Relaxed structures from a DFT study of these cases:
- Pt (Fm-3m)
- pseudomorphic Pt on Mg(0001)

They can include metastable forms and reference structures, such as a clean host or a free molecule. Learned potentials proposed many of the starting structures, and made any amorphous part.

Whole layers (Mg8Pt), relaxed in r2SCAN+rVV10 with the first 2 atoms held:
9
Lattice="3.1768 0 0 1.5884 2.7512 0 0 0 40" pbc="T T F"
Mg 0 0 2
Mg 3.177 1.834 4.57
Mg 0 0 7.137
Mg 3.177 1.834 9.699
Mg 0 0 12.265
Mg 3.177 1.834 14.826
Mg 0 0 17.395
Mg 3.177 1.834 20.031
Pt 0 0 21.839

Whole layers (Mg8Pt), relaxed in r2SCAN+rVV10 with the first 2 atoms held:
9
Lattice="3.1768 0 0 1.5884 2.7512 0 0 0 40" pbc="T T F"
Mg 0 0 2
Mg 3.177 1.834 4.57
Mg 1.588 2.751 7.137
Mg 3.177 1.833 9.699
Mg 1.588 2.749 12.265
Mg 3.177 1.832 14.825
Mg 1.588 2.748 17.393
Mg 3.177 1.83 20.049
Pt 1.588 0.913 21.861

Whole layers (Mg8Pt), relaxed in PBEsol with the first 2 atoms held:
9
Lattice="3.1762 0 0 1.5881 2.7507 0 0 0 39.9924" pbc="T T F"
Mg 0 0 2
Mg 3.176 1.834 4.569
Mg 0 0 7.14
Mg 3.176 1.834 9.706
Mg 0 0 12.279
Mg 3.176 1.834 14.841
Mg 0 0 17.413
Mg 3.176 1.834 20.048
Pt 0 0 21.866

Whole layers (Mg8Pt), relaxed in rev-vdW-DF2 with the first 2 atoms held:
9
Lattice="3.1893 0 0 1.5946 2.762 0 0 0 40.1572" pbc="T T F"
Mg 0 0 2.008
Mg 3.189 1.841 4.588
Mg 0 0 7.172
Mg 3.189 1.841 9.751
Mg 0 0 12.336
Mg 3.189 1.841 14.909
Mg 0 0 17.493
Mg 3.189 1.841 20.128
Pt 0 0 21.953

Whole layers (Mg8Pt), relaxed in RPBE with the first 2 atoms held:
9
Lattice="3.2301 0 0 1.6151 2.7973 0 0 0 40.6712" pbc="T T F"
Mg 0 0 2.034
Mg 3.23 1.865 4.647
Mg 0 0 7.262
Mg 3.23 1.865 9.871
Mg 0 0 12.486
Mg 3.23 1.865 15.09
Mg 0 0 17.705
Mg 3.23 1.865 20.384
Pt 0 0 22.232

Whole layers (Mg8Pt2, net moment 0.6 μB), relaxed in r2SCAN+rVV10 with the first 2 atoms held:
10
Lattice="3.1768 0 0 1.5884 2.7512 0 0 0 40" pbc="T T F"
Mg 0 0 2
Mg 3.177 1.834 4.57
Mg 1.588 2.751 7.132
Mg 3.177 1.833 9.686
Mg 1.588 2.75 12.243
Mg 3.177 1.833 14.796
Mg 1.588 2.749 17.363
Mg 3.177 1.832 19.985
Pt 1.588 2.749 21.899
Pt 1.588 0.915 23.884

Whole layers (Mg8Pt2, net moment 0.6 μB), relaxed in r2SCAN+rVV10 with the first 2 atoms held:
10
Lattice="3.1768 0 0 1.5884 2.7512 0 0 0 40" pbc="T T F"
Mg 0 0 2
Mg 3.177 1.834 4.57
Mg 0 0 7.131
Mg 3.177 1.834 9.684
Mg 0 0 12.241
Mg 3.177 1.834 14.793
Mg 0 0 17.358
Mg 3.177 1.834 19.984
Pt 0 0 21.889
Pt 3.177 1.834 23.848

Whole layers (Mg8Pt2), relaxed in PBEsol with the first 2 atoms held:
10
Lattice="3.1762 0 0 1.5881 2.7507 0 0 0 39.9924" pbc="T T F"
Mg 0 0 2
Mg 3.176 1.834 4.569
Mg 0 0 7.133
Mg 3.176 1.834 9.69
Mg 0 0 12.251
Mg 3.176 1.834 14.802
Mg 0 0 17.369
Mg 3.176 1.833 19.992
Pt 0 0 21.9
Pt 3.176 1.833 23.854

Whole layers (Mg8Pt2), relaxed in rev-vdW-DF2 with the first 2 atoms held:
10
Lattice="3.1893 0 0 1.5946 2.762 0 0 0 40.1572" pbc="T T F"
Mg 0 0 2.008
Mg 3.189 1.841 4.588
Mg 0 0 7.164
Mg 3.189 1.841 9.731
Mg 0 0 12.302
Mg 3.189 1.841 14.863
Mg 0 0 17.441
Mg 3.189 1.841 20.069
Pt 3.188 0.001 21.971
Pt 3.188 1.842 23.977

Whole layers (Mg8Pt2, net moment 0.2 μB), relaxed in RPBE with the first 2 atoms held:
10
Lattice="3.2301 0 0 1.6151 2.7973 0 0 0 40.6712" pbc="T T F"
Mg 0 0 2.034
Mg 3.23 1.865 4.647
Mg 0 0 7.257
Mg 3.23 1.865 9.859
Mg 0 0 12.464
Mg 3.23 1.865 15.06
Mg 0 0 17.672
Mg 3.23 1.865 20.344
Pt 0.002 0.001 22.276
Pt 3.232 1.866 24.291

Whole layers (Mg8Pt3), relaxed in r2SCAN+rVV10 with the first 2 atoms held:
11
Lattice="3.1768 0 0 1.5884 2.7512 0 0 0 40" pbc="T T F"
Mg 0 0 2
Mg 3.177 1.834 4.57
Mg 3.177 0.001 7.132
Mg 3.177 1.836 9.687
Mg 3.177 0.003 12.245
Mg 3.177 1.838 14.798
Mg 3.177 0.005 17.367
Mg 3.177 1.84 19.985
Pt 3.177 0.006 21.91
Pt 3.177 1.84 23.864
Pt 3.177 0.006 25.705

Whole layers (Mg8Pt3), relaxed in r2SCAN+rVV10 with the first 2 atoms held:
11
Lattice="3.1768 0 0 1.5884 2.7512 0 0 0 40" pbc="T T F"
Mg 0 0 2
Mg 3.177 1.834 4.57
Mg 0 0.001 7.127
Mg 3.177 1.835 9.678
Mg 3.177 0.001 12.232
Mg 3.177 1.836 14.783
Mg 3.177 0.002 17.348
Mg 3.177 1.837 19.97
Pt 3.177 0.003 21.91
Pt 3.177 1.837 23.839
Pt 1.588 0.92 25.685

Whole layers (Mg8Pt3), relaxed in PBEsol with the first 2 atoms held:
11
Lattice="3.1762 0 0 1.5881 2.7507 0 0 0 39.9924" pbc="T T F"
Mg 0 0 2
Mg 3.176 1.834 4.569
Mg 0 0 7.13
Mg 3.176 1.834 9.684
Mg 3.176 0.001 12.242
Mg 3.176 1.835 14.793
Mg 3.176 0.001 17.361
Mg 3.176 1.835 19.985
Pt 3.176 0.001 21.93
Pt 3.176 1.835 23.858
Pt 1.588 0.918 25.709

Whole layers (Mg8Pt3), relaxed in rev-vdW-DF2 with the first 2 atoms held:
11
Lattice="3.1893 0 0 1.5946 2.762 0 0 0 40.1572" pbc="T T F"
Mg 0 0 2.008
Mg 3.189 1.841 4.588
Mg 0 0 7.162
Mg 3.189 1.841 9.726
Mg 0 0 12.295
Mg 3.189 1.841 14.856
Mg 0 0 17.436
Mg 3.189 1.841 20.065
Pt 0 0 22.008
Pt 3.189 1.841 23.973
Pt 1.595 0.921 25.853

Whole layers (Mg8Pt3), relaxed in RPBE with the first 2 atoms held:
11
Lattice="3.2301 0 0 1.6151 2.7973 0 0 0 40.6712" pbc="T T F"
Mg 0 0 2.034
Mg 3.23 1.865 4.647
Mg 3.227 0.005 7.254
Mg 3.224 1.875 9.853
Mg 3.221 0.016 12.456
Mg 3.218 1.886 15.051
Mg 3.215 0.026 17.663
Mg 3.212 1.897 20.333
Pt 3.211 0.034 22.309
Pt 3.211 1.899 24.28
Pt 1.596 0.967 26.165

Whole layers (Mg8Pt), relaxed in r2SCAN+rVV10 with the first 2 atoms held:
9
Lattice="3.1768 0 0 1.5884 2.7512 0 0 0 40" pbc="T T F"
Mg 0 0 2
Mg 3.177 1.834 4.57
Mg 0 0 7.137
Mg 3.177 1.834 9.706
Mg 0 0 12.268
Mg 3.177 1.834 14.831
Mg 0 0 17.412
Pt 3.177 1.834 19.34
Mg 0 0 21.267

Whole layers (Mg8Pt), relaxed in r2SCAN+rVV10 with the first 2 atoms held:
9
Lattice="3.1768 0 0 1.5884 2.7512 0 0 0 40" pbc="T T F"
Mg 0 0 2
Mg 3.177 1.834 4.57
Mg 0 0.001 7.137
Mg 3.177 1.835 9.706
Mg 3.177 0.001 12.269
Mg 3.177 1.836 14.833
Mg 3.177 0.002 17.415
Pt 3.177 1.837 19.348
Mg 1.588 0.919 21.282

Whole layers (Mg8Pt), relaxed in PBEsol with the first 2 atoms held:
9
Lattice="3.1762 0 0 1.5881 2.7507 0 0 0 39.9924" pbc="T T F"
Mg 0 0 2
Mg 3.176 1.834 4.569
Mg 0 0 7.141
Mg 3.176 1.834 9.714
Mg 0 0 12.28
Mg 3.176 1.834 14.845
Mg 0 0 17.43
Pt 3.176 1.834 19.365
Mg 0 0 21.299

Whole layers (Mg8Pt), relaxed in rev-vdW-DF2 with the first 2 atoms held:
9
Lattice="3.1893 0 0 1.5946 2.762 0 0 0 40.1572" pbc="T T F"
Mg 0 0 2.008
Mg 3.189 1.841 4.588
Mg 0 0 7.171
Mg 3.189 1.841 9.753
Mg 0 0 12.328
Mg 3.189 1.841 14.901
Mg 0 0 17.485
Pt 3.189 1.841 19.426
Mg 0 0 21.376

Whole layers (Mg8Pt), relaxed in RPBE with the first 2 atoms held:
9
Lattice="3.2301 0 0 1.6151 2.7973 0 0 0 40.6712" pbc="T T F"
Mg 0 0 2.034
Mg 3.23 1.865 4.647
Mg 0 0 7.264
Mg 3.23 1.865 9.881
Mg 0 0 12.491
Mg 3.23 1.865 15.098
Mg 0 0 17.726
Pt 3.23 1.865 19.694
Mg 0 0 21.666
